Relaxed structures: P-3m1 Rb2PtC2(10-10) on Ia-3 Dy2O3(110)

6 cells of Rb2PtC2(10-10) on 2 of Dy2O3(110), with [1-210] along [001]; the film is strained by −1.2% and −4.0% in the plane and +2.4% along its normal. The learned potential PET-MAD placed the film on the substrate, for up to three pairs of terminations. DFT then relaxed up to 6 Å on each side of the interface, with the rest of the substrate held and the rest of the film rigid, and the same atoms of each slab alone.

The interface (60 C, 80 Dy, 120 O, 30 Pt and 60 Rb atoms), relaxed in r2SCAN+rVV10:
350
Lattice="6.1025 8.6302 0 -12.205 8.6302 0 0 0 56" pbc="T T F"
O 0.855 4.252 7.521
O -2.197 12.883 7.521
O -8.381 10.965 7.583
O 0.773 10.965 7.583
O -2.51 5.915 7.739
Dy -7.895 8.844 7.708
Dy 1.259 8.844 7.708
O -5.561 14.545 7.739
O -6.71 6.97 7.78
O 2.444 6.97 7.78
Dy 1.538 2.22 7.888
Dy -4.55 6.518 7.917
Dy 4.603 6.518 7.917
Dy -1.514 10.85 7.888
O -0.663 1.954 8.091
Dy -1.242 4.162 8.066
O -9.94 8.647 8.13
O -0.786 8.647 8.13
O -3.714 10.584 8.091
Dy -4.293 12.792 8.066
Dy -7.433 5.336 9.233
Dy 1.72 5.336 9.233
O -5.121 5.219 9.51
Dy -1.712 7.254 9.546
O -3.91 7.819 9.471
O 5.244 7.819 9.471
O -6.963 9.442 9.532
O 2.191 9.442 9.532
O -8.172 13.849 9.51
Dy -4.764 15.884 9.546
Dy -7.804 11.621 9.622
Dy 1.349 11.621 9.622
O 2.08 3.1 9.807
O -2.562 3.377 9.767
O -0.466 5.39 9.768
O -0.971 11.73 9.807
O -5.613 12.008 9.767
O -3.517 14.021 9.768
Dy -1.689 1.255 9.873
Dy -4.74 9.885 9.873
O -9.888 8.53 11.183
O -0.734 8.53 11.183
O -7.102 6.427 11.258
O 2.052 6.427 11.258
Dy -4.781 6.618 11.303
Dy 4.372 6.618 11.303
O -0.462 2.306 11.447
O -3.514 10.936 11.447
Dy -1.512 4.323 11.522
Dy -7.633 8.63 11.535
Dy 1.521 8.63 11.535
Dy -4.564 12.954 11.522
O -2.577 6.33 11.586
O -5.628 14.96 11.586
O -5.364 8.703 11.845
O 3.79 8.703 11.845
Dy -10.474 10.652 11.75
Dy -1.32 10.652 11.75
O -8.157 10.84 11.75
O 0.997 10.84 11.75
Dy -10.483 7.412 13.147
Dy -1.329 7.412 13.147
O -2.576 3.229 13.223
O -5.106 5.572 13.233
O -5.628 11.86 13.223
O -8.157 14.202 13.233
O -0.475 5.247 13.312
O -3.526 13.878 13.312
Dy -1.329 1.357 13.388
Dy -7.431 5.672 13.388
Dy 1.722 5.672 13.388
Dy -4.38 9.987 13.388
O 2.054 3.459 13.465
O -8.301 7.831 13.543
O 0.852 7.831 13.543
O -0.997 12.089 13.465
Dy -4.774 3.375 13.629
O -11.353 9.435 13.553
O -2.199 9.435 13.553
Dy -7.825 12.006 13.629
O -5.25 8.624 14.937
O 3.904 8.624 14.937
Dy -1.722 4.454 15.016
O -2.324 6.708 15.025
Dy -4.774 13.084 15.016
O -5.375 15.338 15.025
O -8.427 10.47 15.168
O 0.727 10.47 15.168
Dy 1.526 2.158 15.257
O -0.727 2.476 15.345
Dy -4.577 6.473 15.257
Dy 4.577 6.473 15.257
Dy -1.526 10.788 15.257
O -3.779 11.106 15.345
O -6.83 6.237 15.488
O 2.324 6.237 15.488
Dy -7.431 8.491 15.497
Dy 1.722 8.491 15.497
O -3.904 4.321 15.576
O -6.955 12.951 15.576
Dy -1.329 0.94 16.884
Dy -4.38 9.57 16.884
O 2.199 3.51 16.96
O -0.852 5.114 16.97
O -11.208 9.486 17.048
O -2.054 9.486 17.048
O -0.852 12.14 16.96
O -3.904 13.744 16.97
Dy -1.722 7.273 17.125
Dy -7.825 11.588 17.125
Dy 1.329 11.588 17.125
Dy -4.774 15.904 17.125
O -8.679 7.698 17.202
O 0.475 7.698 17.202
O -4.048 7.374 17.28
O 5.106 7.374 17.28
O -6.577 9.716 17.29
O 2.576 9.716 17.29
Dy -7.825 5.533 17.366
Dy 1.329 5.533 17.366
O -3.779 4.233 18.674
O -6.83 12.863 18.674
O -0.997 2.112 18.762
Dy 1.329 2.297 18.753
O -4.048 10.743 18.762
Dy -1.722 10.927 18.753
O -6.577 6.612 18.905
O 2.576 6.612 18.905
Dy -1.526 4.315 18.994
Dy -7.628 8.63 18.994
Dy 1.526 8.63 18.994
Dy -4.577 12.945 18.994
O -8.679 10.648 19.082
O 0.475 10.648 19.082
Dy -4.38 6.334 19.234
O -2.054 6.518 19.225
Dy -7.431 14.964 19.234
O -5.106 15.148 19.225
O 0.727 4.397 19.313
O -2.324 13.028 19.313
Dy -4.38 3.102 20.638
Dy -7.416 11.74 20.599
O -8.695 7.548 20.692
O 0.461 7.548 20.699
O -11.205 9.854 20.703
O -2.047 9.871 20.72
Dy -7.418 5.675 20.818
Dy 1.734 5.679 20.845
O -6.562 9.561 20.779
O 2.578 9.56 20.791
Dy -1.334 1.36 20.864
O -4.042 7.78 20.917
O 5.107 7.775 20.924
Dy -4.369 9.998 20.88
O -2.186 3.536 21.03
O -5.258 5.119 20.998
O -5.236 12.175 21.033
O -8.303 13.754 21.011
Dy -1.742 7.686 21.09
Dy -4.796 16.305 21.088
O 0.893 4.265 22.411
O -8.438 10.981 22.427
O -2.167 12.915 22.382
Dy -7.802 8.74 22.477
Dy 1.329 8.766 22.497
O 0.726 11.013 22.518
O -2.342 6.185 22.682
Dy -10.702 10.743 22.735
O -5.381 14.831 22.703
Dy -4.604 6.47 22.766
Dy 4.534 6.5 22.791
O -6.84 6.779 22.762
O 2.288 6.773 22.817
Dy -1.523 10.767 22.779
O -0.727 1.911 22.975
Dy -1.352 4.196 23.016
O -3.783 10.582 23
Dy -4.395 12.838 23.029
O -9.986 8.619 23.132
O -0.859 8.622 23.146
Dy 1.72 5.104 24.238
Dy -1.332 13.797 24.173
O -3.934 7.907 24.323
O -8.242 13.679 24.325
O -5.191 5.094 24.381
O 5.298 7.857 24.386
O -6.93 9.429 24.405
O 2.228 9.431 24.396
Dy -7.818 11.55 24.407
O -2.588 3.302 24.541
Dy -1.821 7.311 24.529
Dy -4.774 15.932 24.531
Dy 1.291 11.599 24.627
O -5.648 11.979 24.581
O -0.38 5.633 24.671
O -10.094 11.591 24.697
O -1.015 11.675 24.723
O -3.437 14.208 24.679
Dy 4.28 9.802 24.767
Dy -4.884 9.859 24.78
Rb -5.478 6.886 26.495
Rb 1.473 7.998 26.509
Rb -6.801 14.137 26.512
Rb -2.902 12.248 26.699
Rb -1.503 4.303 26.776
Rb -9.762 10.338 26.98
C -3.191 8.888 27.209
Pt 5.754 8.731 27.385
C -4.209 9.611 27.383
C 4.152 9.769 27.461
Pt -1.769 7.661 27.594
C 3.079 10.404 27.633
C -4.847 16.317 27.588
Pt -5.76 10.665 27.818
Pt 1.582 11.546 27.94
C -9.892 7.166 28.032
C -0.376 6.537 28.321
C -7.294 11.724 28.298
C 0.186 12.799 28.335
Pt -8.314 6.204 28.503
C -8.305 12.442 28.512
Pt 2.268 4.824 28.639
C -6.798 5.028 28.587
C 0.633 5.839 28.593
Rb -1.172 10.345 29.444
Rb -3.991 6.157 29.634
Rb -0.24 2.969 29.689
Rb 3.11 7.767 29.676
Rb -8.016 9.129 29.743
Rb -5.142 13.449 29.674
Rb -11.304 8.049 31.099
Rb -4.444 9.653 31.099
Rb 2.513 11.118 31.2
Rb -0.175 6.604 31.371
Rb -8.457 12.466 31.439
Rb -1.246 13.824 31.462
Pt 0.984 2.481 32.822
C -0.6 3.493 32.809
C -1.498 4.346 32.841
Pt -3.084 5.357 32.822
C -4.668 6.37 32.809
Pt 4.036 6.796 32.822
C -5.566 7.223 32.841
C 2.452 7.808 32.809
Pt -7.152 8.234 32.822
C 1.553 8.662 32.841
C -8.736 9.246 32.809
Pt -0.033 9.673 32.822
C -9.635 10.1 32.841
C -1.617 10.685 32.809
C -2.515 11.538 32.841
Pt -4.101 12.549 32.822
C -5.685 13.561 32.809
C -6.583 14.415 32.841
Rb 1.348 5.438 34.42
Rb -2.72 8.315 34.42
Rb 4.399 9.753 34.42
Rb -6.789 11.191 34.42
Rb 0.331 12.63 34.42
Rb -3.738 15.507 34.42
Rb -1.92 4.558 35.971
Rb -5.989 7.435 35.971
Rb 1.131 8.873 35.971
Rb -10.057 10.312 35.971
Rb -2.937 11.75 35.971
Rb -7.006 14.627 35.971
C -3.024 2.189 37.586
Pt 2.51 4.638 37.567
C -7.092 5.066 37.586
C 0.926 5.65 37.554
C 0.028 6.504 37.586
Pt -1.558 7.515 37.567
C -11.16 7.942 37.586
C -3.142 8.527 37.554
Pt 5.561 8.954 37.567
C -4.041 9.381 37.586
C 3.977 9.965 37.554
Pt -5.627 10.392 37.567
C -7.211 11.404 37.554
Pt 1.493 11.83 37.567
C -8.109 12.257 37.586
C -0.091 12.842 37.554
Pt -2.575 14.707 37.567
C -4.159 15.719 37.554
Rb -0.178 3.28 39.165
Rb -4.246 6.157 39.165
Rb 2.873 7.596 39.165
Rb -8.315 9.034 39.165
Rb -1.195 10.472 39.165
Rb -5.263 13.349 39.165
Rb -0.395 6.716 40.716
Rb -4.463 9.592 40.716
Rb 2.657 11.031 40.716
Rb -8.531 12.469 40.716
Rb -1.412 13.908 40.716
Rb -5.48 16.784 40.716
Pt 0.984 2.481 42.312
C -0.6 3.493 42.299
C -1.498 4.346 42.331
Pt -3.084 5.357 42.312
C -4.668 6.37 42.299
Pt 4.036 6.796 42.312
C -5.566 7.223 42.331
C 2.452 7.808 42.299
Pt -7.152 8.234 42.312
C 1.553 8.662 42.331
C -8.736 9.246 42.299
Pt -0.033 9.673 42.312
C -9.635 10.1 42.331
C -1.617 10.685 42.299
C -2.515 11.538 42.331
Pt -4.101 12.549 42.312
C -5.685 13.561 42.299
C -6.583 14.415 42.331
Rb 1.268 5.444 43.894
Rb -2.8 8.32 43.894
Rb 4.319 9.759 43.894
Rb -6.869 11.197 43.894
Rb 0.251 12.635 43.894
Rb -3.817 15.512 43.894
Rb -2.049 4.525 45.373
Rb -6.117 7.402 45.373
Rb 1.002 8.84 45.373
Rb -10.186 10.278 45.373
Rb -3.066 11.717 45.373
Rb -7.135 14.593 45.373
C 1.035 5.58 46.947
C -3.033 8.456 46.947
C 4.086 9.895 46.947
C -7.101 11.333 46.947
C 0.018 12.771 46.947
C -4.05 15.648 46.947
Pt 2.555 4.494 47.017
C 0.021 6.3 46.993
Pt -1.513 7.371 47.017
Pt 5.606 8.809 47.017
C -4.048 9.177 46.993
Pt -5.581 10.248 47.017
C 3.072 10.615 46.993
Pt 1.538 11.686 47.017
C -8.116 12.054 46.993
C -0.996 13.492 46.993
Pt -2.53 14.563 47.017
C -5.065 16.369 46.993
Rb -0.529 3.458 48.465
Rb -4.598 6.335 48.465
Rb 2.522 7.773 48.465
Rb -8.666 9.212 48.465
Rb -1.546 10.65 48.465
Rb -5.615 13.527 48.465

The strained slab of P-3m1 Rb2PtC2(10-10) alone (60 C, 30 Pt and 60 Rb atoms), relaxed in r2SCAN+rVV10:
150
Lattice="6.1025 8.6302 0 -12.205 8.6302 0 0 0 35.84" pbc="T T F"
Rb -1.217 5.094 7.014
Rb -5.979 7.011 6.965
Rb 1.842 9.401 7.006
Rb -9.925 9.92 7.009
Rb -2.926 11.323 6.972
Rb -6.879 14.24 7.013
C -1.832 2.084 8.43
Pt -4.448 3.828 8.425
C -6.257 4.446 8.446
C 1.201 6.428 8.429
Pt -1.427 8.152 8.431
C -3.239 8.764 8.449
Pt -0.586 0.631 8.486
C -2.737 2.96 8.461
Pt 2.448 4.974 8.481
C 0.291 7.297 8.464
C -4.438 9.147 8.477
Pt -6.112 10.079 8.482
C -7.628 11.251 8.543
C -1.356 13.453 8.478
Pt -3.033 14.379 8.486
C -4.552 15.546 8.545
C -8.519 12.141 8.565
C -5.445 16.434 8.569
Rb 0.132 3.466 10.169
Rb -4.036 6.406 10.172
Rb 3.175 7.792 10.174
Rb -8.505 8.717 10.157
Rb -0.961 10.722 10.171
Rb -5.448 13.033 10.156
Rb -3.324 2.497 11.547
Rb -0.279 6.811 11.545
Rb -7.465 5.298 11.606
Rb -4.412 9.615 11.602
Rb -8.524 12.453 11.655
Rb -5.473 16.766 11.658
Pt 0.985 2.498 13.232
C -0.599 3.51 13.219
Pt -3.083 5.375 13.232
C -4.667 6.387 13.219
Pt 4.036 6.813 13.232
C 2.452 7.825 13.219
Pt -7.152 8.252 13.232
C -8.735 9.264 13.219
Pt -0.032 9.69 13.232
C -1.616 10.702 13.219
Pt -4.1 12.567 13.232
C -5.684 13.579 13.219
C -1.497 4.364 13.25
C -5.566 7.241 13.25
C 1.554 8.679 13.25
C -9.634 10.117 13.25
C -2.514 11.556 13.25
C -6.583 14.432 13.25
Rb 1.349 5.455 14.829
Rb -2.72 8.332 14.829
Rb 4.4 9.771 14.829
Rb -6.788 11.209 14.829
Rb 0.331 12.647 14.829
Rb -3.737 15.524 14.829
Rb -1.919 4.576 16.38
Rb -5.988 7.452 16.38
Rb 1.132 8.891 16.38
Rb -10.056 10.329 16.38
Rb -2.937 11.768 16.38
Rb -7.005 14.644 16.38
C -3.023 2.206 17.995
Pt 2.511 4.656 17.977
C -7.091 5.083 17.995
C 0.927 5.668 17.964
C 0.028 6.521 17.995
Pt -1.558 7.533 17.977
C -11.159 7.96 17.995
C -3.142 8.544 17.964
Pt 5.562 8.971 17.977
C -4.04 9.398 17.995
C 3.978 9.983 17.964
Pt -5.626 10.409 17.977
C -7.21 11.421 17.964
Pt 1.494 11.848 17.977
C -8.108 12.275 17.995
C -0.09 12.86 17.964
Pt -2.575 14.724 17.977
C -4.159 15.736 17.964
Rb -0.177 3.298 19.574
Rb -4.245 6.175 19.574
Rb 2.874 7.613 19.574
Rb -8.314 9.051 19.574
Rb -1.194 10.49 19.574
Rb -5.262 13.367 19.574
Rb -0.394 6.733 21.125
Rb -4.462 9.61 21.125
Rb 2.657 11.048 21.125
Rb -8.53 12.487 21.125
Rb -1.411 13.925 21.125
Rb -5.479 16.802 21.125
Pt 0.985 2.498 22.721
C -0.599 3.51 22.709
C -1.497 4.364 22.74
Pt -3.083 5.375 22.721
C -4.667 6.387 22.709
Pt 4.036 6.813 22.721
C -5.566 7.241 22.74
C 2.452 7.825 22.709
Pt -7.152 8.252 22.721
C 1.554 8.679 22.74
C -8.735 9.264 22.709
Pt -0.032 9.69 22.721
C -9.634 10.117 22.74
C -1.616 10.702 22.709
C -2.514 11.556 22.74
Pt -4.1 12.567 22.721
C -5.684 13.579 22.709
C -6.583 14.432 22.74
Rb 1.269 5.461 24.303
Rb -2.8 8.338 24.303
Rb 4.32 9.776 24.303
Rb -6.868 11.214 24.303
Rb 0.252 12.653 24.303
Rb -3.817 15.53 24.303
Rb -2.048 4.542 25.782
Rb -6.117 7.419 25.782
Rb 1.003 8.857 25.782
Rb -10.185 10.296 25.782
Rb -3.065 11.734 25.782
Rb -7.134 14.611 25.782
Pt 2.556 4.511 27.426
C 1.036 5.597 27.356
C 0.021 6.318 27.402
Pt -1.512 7.388 27.426
C -3.032 8.474 27.356
Pt 5.607 8.827 27.426
C -4.047 9.194 27.402
C 4.087 9.912 27.356
Pt -5.58 10.265 27.426
C 3.073 10.633 27.402
C -7.101 11.351 27.356
Pt 1.539 11.703 27.426
C -8.115 12.071 27.402
C 0.019 12.789 27.356
C -0.996 13.51 27.402
Pt -2.529 14.58 27.426
C -4.05 15.666 27.356
C -5.064 16.386 27.402
Rb -0.528 3.476 28.875
Rb -4.597 6.353 28.875
Rb 2.523 7.791 28.875
Rb -8.665 9.229 28.875
Rb -1.546 10.668 28.875
Rb -5.614 13.544 28.875

The interface (60 C, 80 Dy, 120 O, 30 Pt and 60 Rb atoms), relaxed in r2SCAN+rVV10:
350
Lattice="6.1025 8.6302 0 -12.205 8.6302 0 0 0 56" pbc="T T F"
O -3.74 7.994 7.534
O 5.414 7.994 7.534
O -7.06 9.449 7.523
O 2.094 9.449 7.523
O -5.233 5.131 7.606
Dy 1.732 5.115 7.566
Dy -1.32 13.746 7.566
O -8.284 13.761 7.606
O -0.434 5.513 7.731
O -3.485 14.143 7.731
Dy -1.75 7.255 7.785
Dy -7.833 11.553 7.768
Dy 1.32 11.553 7.768
Dy -4.801 15.885 7.785
O 2.042 3.065 7.855
O -2.672 3.267 7.919
Dy -4.907 9.812 7.945
Dy 4.247 9.812 7.945
O -1.009 11.695 7.855
O -5.723 11.897 7.919
Dy -4.766 6.594 9.149
Dy 4.388 6.594 9.149
O -9.911 8.537 9.153
O -0.758 8.537 9.153
O -7.12 6.392 9.279
O 2.034 6.392 9.279
O -0.49 2.267 9.438
Dy -1.495 4.277 9.403
O -3.541 10.897 9.438
Dy -4.546 12.907 9.403
Dy -7.655 8.612 9.469
Dy 1.499 8.612 9.469
O -2.559 6.322 9.557
O -5.611 14.952 9.557
O -5.421 8.723 9.805
O 3.733 8.723 9.805
Dy -10.522 10.642 9.756
Dy -1.368 10.642 9.756
O -8.19 10.804 9.795
O 0.964 10.804 9.795
O -2.567 3.245 11.218
O -5.09 5.603 11.195
Dy -1.329 7.393 11.17
O -5.618 11.875 11.218
O -8.141 14.234 11.195
Dy -4.38 16.023 11.17
O -0.474 5.253 11.302
O -3.526 13.883 11.302
Dy -1.348 1.363 11.381
Dy -7.429 5.671 11.397
Dy 1.725 5.671 11.397
Dy -4.399 9.993 11.381
O 2.048 3.466 11.467
O -8.321 7.826 11.54
O 0.833 7.826 11.54
O -1.004 12.096 11.467
Dy -4.761 3.39 11.619
O -11.358 9.418 11.557
O -2.204 9.418 11.557
Dy -7.813 12.021 11.619
O -5.25 8.624 12.932
O 3.904 8.624 12.932
Dy -1.722 4.454 13.011
O -2.324 6.708 13.021
Dy -4.774 13.084 13.011
O -5.375 15.338 13.021
O -8.427 10.47 13.164
O 0.727 10.47 13.164
Dy 1.526 2.158 13.252
O -0.727 2.476 13.34
Dy -4.577 6.473 13.252
Dy 4.577 6.473 13.252
Dy -1.526 10.788 13.252
O -3.779 11.106 13.34
O -6.83 6.237 13.483
O 2.324 6.237 13.483
Dy -7.431 8.491 13.493
Dy 1.722 8.491 13.493
O -3.904 4.321 13.572
O -6.955 12.951 13.572
Dy -1.329 0.94 14.88
Dy -4.38 9.57 14.88
O 2.199 3.51 14.955
O -0.852 5.114 14.966
O -11.208 9.486 15.044
O -2.054 9.486 15.044
O -0.852 12.14 14.955
O -3.904 13.744 14.966
Dy -1.722 7.273 15.12
Dy -7.825 11.588 15.12
Dy 1.329 11.588 15.12
Dy -4.774 15.904 15.12
O -8.679 7.698 15.197
O 0.475 7.698 15.197
O -4.048 7.374 15.275
O 5.106 7.374 15.275
O -6.577 9.716 15.285
O 2.576 9.716 15.285
Dy -7.825 5.533 15.361
Dy 1.329 5.533 15.361
Dy 1.329 2.297 16.748
O -3.779 4.233 16.669
Dy -1.722 10.927 16.748
O -6.83 12.863 16.669
O -0.997 2.112 16.758
O -4.048 10.743 16.758
O -6.577 6.612 16.901
O 2.576 6.612 16.901
Dy -1.526 4.315 16.989
Dy -7.628 8.63 16.989
Dy 1.526 8.63 16.989
Dy -4.577 12.945 16.989
O -8.679 10.648 17.077
O 0.475 10.648 17.077
Dy -4.38 6.334 17.23
O -2.054 6.518 17.22
Dy -7.431 14.964 17.23
O -5.106 15.148 17.22
O 0.727 4.397 17.309
O -2.324 13.028 17.309
Dy -4.38 3.097 18.617
Dy -7.432 11.727 18.617
O -8.679 7.545 18.692
O 0.475 7.545 18.692
O -11.208 9.887 18.703
O -2.054 9.887 18.703
O -6.577 9.563 18.781
O 2.576 9.563 18.781
Dy -1.329 1.357 18.857
Dy -7.431 5.672 18.857
Dy 1.722 5.672 18.857
O -4.048 7.774 18.934
O 5.106 7.774 18.934
Dy -4.38 9.987 18.857
O -2.199 3.516 19.012
O -5.25 5.12 19.022
O -5.25 12.146 19.012
O -8.301 13.75 19.022
Dy -10.876 7.691 19.098
Dy -1.722 7.691 19.098
O 0.832 4.316 20.402
O -2.22 12.954 20.424
Dy -7.839 8.774 20.49
Dy 1.309 8.777 20.461
O -8.438 11.015 20.474
O 0.709 11.027 20.479
Dy 1.52 2.147 20.735
O -2.317 6.159 20.656
Dy -4.574 6.478 20.699
Dy -1.537 10.787 20.748
O -5.368 14.785 20.665
Dy -7.623 15.104 20.698
O -6.825 6.803 20.797
O 2.324 6.807 20.791
O -0.737 1.927 20.939
Dy -1.324 4.173 20.95
O -3.793 10.553 20.956
Dy -4.378 12.8 20.977
O -10.025 8.618 21.07
O -0.867 8.629 21.059
Dy 1.738 5.275 22.347
Dy -7.412 5.298 22.376
O -3.912 7.819 22.439
O 5.231 7.819 22.436
O 2.196 9.452 22.389
O -5.116 5.196 22.469
O -6.986 9.447 22.45
O -8.183 13.824 22.458
Dy -7.806 11.62 22.578
Dy 1.337 11.626 22.591
O 2.087 3.084 22.722
O -2.545 3.395 22.72
Dy -1.735 7.273 22.672
Dy -4.79 15.886 22.692
O -0.474 5.39 22.794
O -0.962 11.721 22.76
O -5.585 12.023 22.755
O -3.525 14.019 22.835
Dy -1.679 1.237 22.882
Dy -4.739 9.872 22.916
O 2.04 6.496 24.144
Dy -4.768 6.689 24.105
Dy 4.301 6.712 24.088
O -0.76 8.633 24.144
O -0.362 2.355 24.197
O -7.078 6.508 24.18
O -9.952 8.628 24.174
Dy 1.546 8.654 24.275
O -3.415 10.959 24.283
Dy -1.443 4.3 24.358
Dy -7.613 8.708 24.419
Dy -4.493 12.94 24.434
O -2.684 6.114 24.463
O -5.843 14.693 24.454
Dy -10.43 10.67 24.619
O 1.023 10.85 24.616
O -8.186 10.899 24.599
O -5.432 8.687 24.693
O 3.711 8.733 24.698
Dy -1.231 10.658 24.668
Rb -0.787 7.037 26.44
Rb -5.461 16.569 26.453
Rb -8.04 12.7 26.58
Rb -6.961 5.656 26.738
Rb 3.002 10.592 26.66
Rb -4.235 9.54 26.823
C -3.1 12.355 27.11
C 1.278 2.638 27.17
C -2.083 11.62 27.213
Pt -0.33 3.704 27.251
C -9.987 10.487 27.487
Pt -0.698 10.361 27.647
Pt -4.692 13.323 27.552
C -1.908 4.634 27.816
Pt -8.483 9.392 27.95
C 0.713 9.133 28.139
C -2.865 5.324 28.259
C 1.709 8.391 28.345
C -6.194 14.308 28.286
C -6.917 8.363 28.412
Pt 3.364 7.417 28.529
C -7.209 15.02 28.511
Pt -4.34 6.517 28.586
C -5.872 7.694 28.617
Rb -0.46 0.888 29.532
Rb 1.983 4.785 29.532
Rb -4.794 3.395 29.649
Rb -8.991 6.477 29.64
Rb -5.955 10.998 29.625
Rb -1.597 7.842 29.751
Rb -2.442 11.586 31.017
Rb -1.69 4.555 31.176
Rb -9.458 10.105 31.217
Rb 1.707 8.67 31.305
Rb -6.782 14.657 31.368
Rb -5.621 7.377 31.472
C -0.182 0.46 32.783
Pt -1.766 1.472 32.796
C -3.352 2.483 32.814
C -4.251 3.337 32.783
Pt -5.835 4.349 32.796
C 2.869 4.776 32.783
C -7.42 5.36 32.814
Pt 1.285 5.787 32.796
C -8.319 6.214 32.783
C -0.301 6.799 32.814
Pt -9.903 7.226 32.796
C -1.199 7.652 32.783
C -11.489 8.237 32.814
Pt -2.783 8.664 32.796
C -4.369 9.675 32.814
C -5.268 10.529 32.783
Pt -6.852 11.541 32.796
C -8.438 12.552 32.814
Rb 0.922 2.83 34.394
Rb -3.147 5.707 34.394
Rb 3.973 7.145 34.394
Rb -7.215 8.584 34.394
Rb -0.095 10.022 34.394
Rb -4.164 12.899 34.394
Rb -2.93 2.272 35.945
Rb -6.998 5.149 35.945
Rb 0.121 6.587 35.945
Rb -11.066 8.025 35.945
Rb -3.947 9.464 35.945
Rb -8.015 12.34 35.945
C 1.343 2.618 37.528
Pt -0.24 3.63 37.541
C -2.725 5.495 37.528
Pt -4.309 6.507 37.541
C 4.395 6.933 37.528
Pt 2.811 7.945 37.541
C -6.793 8.371 37.528
Pt -8.377 9.383 37.541
C 0.326 9.81 37.528
Pt -1.258 10.822 37.541
C -3.742 12.687 37.528
Pt -5.326 13.698 37.541
C -1.826 4.641 37.559
C -5.895 7.518 37.559
C 1.225 8.956 37.559
C -9.963 10.395 37.559
C -2.844 11.833 37.559
C -6.912 14.71 37.559
Rb -0.604 0.673 39.139
Rb -4.672 3.549 39.139
Rb 2.447 4.988 39.139
Rb -8.741 6.426 39.139
Rb -1.621 7.864 39.139
Rb -5.689 10.741 39.139
Rb -1.404 4.429 40.69
Rb -5.473 7.306 40.69
Rb 1.647 8.744 40.69
Rb -9.541 10.183 40.69
Rb -2.421 11.621 40.69
Rb -6.49 14.498 40.69
C -0.182 0.46 42.273
Pt -1.766 1.472 42.286
C -3.352 2.483 42.304
C -4.251 3.337 42.273
Pt -5.835 4.349 42.286
C 2.869 4.776 42.273
C -7.42 5.36 42.304
Pt 1.285 5.787 42.286
C -8.319 6.214 42.273
C -0.301 6.799 42.304
Pt -9.903 7.226 42.286
C -1.199 7.652 42.273
C -11.489 8.237 42.304
Pt -2.783 8.664 42.286
C -4.369 9.675 42.304
C -5.268 10.529 42.273
Pt -6.852 11.541 42.286
C -8.438 12.552 42.304
Rb 1.001 2.825 43.867
Rb -3.067 5.701 43.867
Rb 4.053 7.14 43.867
Rb -7.135 8.578 43.867
Rb -0.016 10.017 43.867
Rb -4.084 12.893 43.867
Rb -2.801 2.305 45.347
Rb -6.869 5.182 45.347
Rb 0.25 6.62 45.347
Rb -10.938 8.059 45.347
Rb -3.818 9.497 45.347
Rb -7.886 12.374 45.347
C 1.234 2.689 46.921
C -2.834 5.565 46.921
C 4.285 7.004 46.921
C -6.902 8.442 46.921
C 0.217 9.88 46.921
C -3.851 12.757 46.921
Pt -0.286 3.774 46.991
C -1.82 4.845 46.967
Pt -4.354 6.651 46.991
C -5.888 7.721 46.967
Pt 2.765 8.089 46.991
C 1.232 9.16 46.967
Pt -8.422 9.528 46.991
C -9.956 10.598 46.967
Pt -1.303 10.966 46.991
C -2.837 12.037 46.967
Pt -5.371 13.843 46.991
C -6.905 14.913 46.967
Rb -0.253 0.495 48.439
Rb -4.321 3.372 48.439
Rb 2.799 4.81 48.439
Rb -8.389 6.248 48.439
Rb -1.27 7.687 48.439
Rb -5.338 10.563 48.439
